Relaxed surfaces of PoTi6S14 (R-3)

Miller indices refer to the conventional cell with roughly a = 9.2 Å, c = 18.3 Å. A slab's termination, or an adsorbate's site, needn't be the most stable one. Unless it was free, the lattice is the bulk crystal's, which may come from another functional.

A (0001) slab (2 Po, 28 S and 12 Ti atoms), relaxed in r2SCAN+rVV10:
42
Lattice="9.2504 0 0 -4.6252 8.0111 0 0 0 23.9663" pbc="T T F"
S 0.71 2.116 7.337
S -3.148 6.338 7.337
S 2.438 7.568 7.337
S 3.927 0.757 7.393
S 6.631 3.023 7.393
S 3.317 4.231 7.393
S 0 5.341 7.434
Ti 5.916 1.214 8.723
Ti 2.718 2.281 8.723
Ti 5.241 4.517 8.723
Po 0 0 8.779
Ti -0.62 3.495 8.862
Ti 1.909 5.727 8.862
Ti -1.289 6.801 8.862
S 2.186 0.442 10.241
S 7.774 1.672 10.241
S 4.625 2.67 10.151
S 1.307 3.776 10.185
S -2.008 4.991 10.185
S 3.915 5.897 10.241
S 0.701 7.255 10.185
S 1.476 3.669 13.725
S -2.186 4.899 13.725
S 0.71 7.455 13.725
S 2.008 0.35 13.781
S 7.943 1.564 13.781
S 4.625 2.67 13.815
S 3.924 6.097 13.781
Ti 0.62 1.846 15.104
Ti -3.337 6.551 15.104
Ti 2.717 7.625 15.104
Ti 4.009 0.824 15.243
Ti 6.532 3.06 15.243
Ti 3.334 4.127 15.243
Po 0 5.341 15.187
S 0 0 16.532
S 5.933 1.109 16.573
S 2.619 2.318 16.573
S -0.71 3.225 16.629
S 5.323 4.584 16.573
S 2.187 5.783 16.629
S -1.477 7.014 16.629
